Relaxed surfaces of MgNiSi (Pnma)

Miller indices refer to the conventional cell with roughly a = 6.2 Å, b = 3.8 Å, c = 7.2 Å. A slab's termination, or an adsorbate's site, needn't be the most stable one. Unless it was free, the lattice is the bulk crystal's, which may come from another functional.

A (101) slab (8 Mg, 8 Ni and 8 Si atoms), relaxed in RPBE:
24
Lattice="3.8613 0 0 0 9.5739 0 0 0 22.4215" pbc="T T F"
Mg 2.896 9.15 7.27
Ni 0.965 7.222 7.431
Mg 0.965 4.475 7.465
Si 2.896 2.352 7.916
Si 2.896 6.421 8.273
Ni 0.965 1.164 8.36
Ni 2.896 4.25 9.237
Si 0.965 8.544 9.309
Si 0.965 2.987 9.916
Mg 2.896 0.869 10.305
Mg 0.965 5.819 10.429
Ni 2.896 7.68 10.356
Mg 2.896 3.755 11.992
Ni 0.965 1.894 12.066
Mg 0.965 8.705 12.117
Si 2.896 6.587 12.505
Si 2.896 1.03 13.112
Ni 0.965 5.324 13.185
Si 0.965 3.153 14.148
Ni 2.896 8.41 14.062
Si 0.965 7.222 14.505
Ni 2.896 2.352 14.991
Mg 2.896 5.099 14.957
Mg 0.965 0.424 15.151

A (101) slab with H added as an adsorbate (1 H, 16 Mg, 16 Ni and 16 Si atoms), relaxed in RPBE with the first 24 atoms held:
49
Lattice="7.7225 0 0 0 9.5739 0 0 0 22.4215" pbc="T T F"
Mg 2.896 9.15 6.02
Mg 6.757 9.15 6.02
Mg 0.965 4.475 6.215
Mg 4.827 4.475 6.215
Ni 0.965 7.222 6.181
Ni 4.827 7.222 6.181
Si 2.896 2.352 6.666
Si 6.757 2.352 6.666
Si 2.896 6.421 7.023
Si 6.757 6.421 7.023
Ni 0.965 1.164 7.11
Ni 4.827 1.164 7.11
Ni 2.896 4.25 7.987
Ni 6.757 4.25 7.987
Si 0.965 8.544 8.059
Si 4.827 8.544 8.059
Si 0.965 2.987 8.666
Si 4.827 2.987 8.666
Mg 2.896 0.869 9.055
Mg 6.757 0.869 9.055
Ni 2.896 7.68 9.106
Ni 6.757 7.68 9.106
Mg 0.965 5.819 9.179
Mg 4.827 5.819 9.179
Mg 2.896 3.764 10.714
Ni 0.964 1.887 10.815
Ni 4.828 1.887 10.815
Mg 6.757 3.755 10.779
Mg 0.963 8.697 10.872
Mg 4.829 8.697 10.872
Si 2.896 6.581 11.224
Si 6.757 6.615 11.262
Si 6.757 0.998 11.838
Si 2.896 1.067 11.855
Ni 0.975 5.361 11.934
Ni 4.817 5.361 11.934
Ni 2.896 8.383 12.763
Si 1.042 3.17 12.886
Si 4.75 3.17 12.886
Ni 6.757 8.441 12.888
Si 0.963 7.246 13.298
Si 4.829 7.246 13.298
Ni 6.757 2.401 13.614
Mg 2.896 5.114 13.718
Mg 6.757 5.123 13.711
Ni 2.896 2.268 13.904
Mg 1.015 0.46 13.968
Mg 4.777 0.46 13.968
H 2.896 1.121 15.027

A (101) slab with CH3 added as an adsorbate (1 C, 3 H, 16 Mg, 16 Ni and 16 Si atoms), relaxed in RPBE with the first 24 atoms held:
52
Lattice="7.7225 0 0 0 9.5739 0 0 0 22.4215" pbc="T T F"
Mg 2.896 9.15 6.02
Mg 6.757 9.15 6.02
Mg 0.965 4.475 6.215
Mg 4.827 4.475 6.215
Ni 0.965 7.222 6.181
Ni 4.827 7.222 6.181
Si 2.896 2.352 6.666
Si 6.757 2.352 6.666
Si 2.896 6.421 7.023
Si 6.757 6.421 7.023
Ni 0.965 1.164 7.11
Ni 4.827 1.164 7.11
Ni 2.896 4.25 7.987
Ni 6.757 4.25 7.987
Si 0.965 8.544 8.059
Si 4.827 8.544 8.059
Si 0.965 2.987 8.666
Si 4.827 2.987 8.666
Mg 2.896 0.869 9.055
Mg 6.757 0.869 9.055
Ni 2.896 7.68 9.106
Ni 6.757 7.68 9.106
Mg 0.965 5.819 9.179
Mg 4.827 5.819 9.179
Mg 2.967 3.773 10.7
Mg 6.687 3.773 10.7
Mg 0.965 8.574 10.879
Mg 4.827 8.578 10.878
Ni 4.827 1.77 10.998
Ni 0.965 1.941 11.12
Si 2.901 6.627 11.177
Si 6.752 6.627 11.177
Si 2.882 0.724 11.796
Si 6.771 0.724 11.796
Ni 4.827 5.596 11.874
Ni 0.965 6.167 12.364
Si 0.965 3.812 12.742
Si 4.827 3.454 12.84
Ni 2.774 8.21 13.011
Ni 6.879 8.21 13.011
Ni 2.81 2.58 13.089
Ni 6.843 2.58 13.089
Si 4.827 7.404 13.509
Mg 4.827 0.669 13.726
Mg 3 5.327 13.746
Mg 6.654 5.327 13.746
Mg 0.965 0.708 13.809
Si 0.965 7.521 14.285
C 0.965 7.021 16.165
H 0.965 5.929 16.313
H 0.075 7.426 16.668
H 1.855 7.426 16.668

A (101) slab with CH3 added as an adsorbate (1 C, 3 H, 16 Mg, 16 Ni and 16 Si atoms), relaxed in RPBE with the first 24 atoms held:
52
Lattice="7.7225 0 0 0 9.5739 0 0 0 22.4215" pbc="T T F"
Mg 2.896 9.15 6.02
Mg 6.757 9.15 6.02
Mg 0.965 4.475 6.215
Mg 4.827 4.475 6.215
Ni 0.965 7.222 6.181
Ni 4.827 7.222 6.181
Si 2.896 2.352 6.666
Si 6.757 2.352 6.666
Si 2.896 6.421 7.023
Si 6.757 6.421 7.023
Ni 0.965 1.164 7.11
Ni 4.827 1.164 7.11
Ni 2.896 4.25 7.987
Ni 6.757 4.25 7.987
Si 0.965 8.544 8.059
Si 4.827 8.544 8.059
Si 0.965 2.987 8.666
Si 4.827 2.987 8.666
Mg 2.896 0.869 9.055
Mg 6.757 0.869 9.055
Ni 2.896 7.68 9.106
Ni 6.757 7.68 9.106
Mg 0.965 5.819 9.179
Mg 4.827 5.819 9.179
Mg 2.896 3.787 10.688
Ni 0.969 1.892 10.81
Ni 4.823 1.892 10.81
Mg 6.757 3.746 10.791
Mg 0.983 8.706 10.864
Mg 4.809 8.706 10.864
Si 6.757 6.586 11.242
Si 2.896 6.619 11.268
Si 6.757 0.953 11.782
Si 2.896 1.15 11.931
Ni 0.992 5.338 11.942
Ni 4.8 5.338 11.942
Ni 6.757 8.389 12.839
Ni 2.896 8.465 12.796
Si 1.106 3.147 12.889
Si 4.686 3.147 12.889
Si 0.99 7.246 13.281
Si 4.802 7.246 13.281
Ni 6.757 2.432 13.482
Mg 2.896 5.119 13.75
Mg 6.757 5.126 13.706
Mg 0.934 0.475 13.93
Mg 4.858 0.475 13.93
Ni 2.896 2.244 14.056
C 2.896 1.447 15.96
H 2.896 0.363 16.168
H 2.014 1.866 16.475
H 3.778 1.866 16.475

A (101) slab (16 Mg, 16 Ni and 16 Si atoms), relaxed in RPBE with the first 24 atoms held:
48
Lattice="7.7225 0 0 0 9.5739 0 0 0 22.4215" pbc="T T F"
Mg 2.896 9.15 6.02
Mg 6.757 9.15 6.02
Mg 0.965 4.475 6.215
Mg 4.827 4.475 6.215
Ni 0.965 7.222 6.181
Ni 4.827 7.222 6.181
Si 2.896 2.352 6.666
Si 6.757 2.352 6.666
Si 2.896 6.421 7.023
Si 6.757 6.421 7.023
Ni 0.965 1.164 7.11
Ni 4.827 1.164 7.11
Ni 2.896 4.25 7.987
Ni 6.757 4.25 7.987
Si 0.965 8.544 8.059
Si 4.827 8.544 8.059
Si 0.965 2.987 8.666
Si 4.827 2.987 8.666
Mg 2.896 0.869 9.055
Mg 6.757 0.869 9.055
Ni 2.896 7.68 9.106
Ni 6.757 7.68 9.106
Mg 0.965 5.819 9.179
Mg 4.827 5.819 9.179
Mg 2.895 3.759 10.736
Mg 6.758 3.759 10.736
Ni 0.965 1.886 10.806
Ni 4.827 1.886 10.807
Mg 0.965 8.707 10.857
Mg 4.827 8.706 10.856
Si 2.895 6.605 11.249
Si 6.758 6.605 11.249
Si 2.896 1.041 11.847
Si 6.757 1.041 11.847
Ni 0.965 5.344 11.919
Ni 4.827 5.345 11.919
Ni 2.896 8.421 12.831
Ni 6.757 8.421 12.831
Si 0.965 3.171 12.889
Si 4.827 3.172 12.891
Si 0.965 7.236 13.26
Si 4.827 7.237 13.26
Ni 2.896 2.378 13.723
Ni 6.757 2.378 13.723
Mg 2.899 5.131 13.706
Mg 6.754 5.131 13.706
Mg 0.965 0.455 13.893
Mg 4.827 0.455 13.891
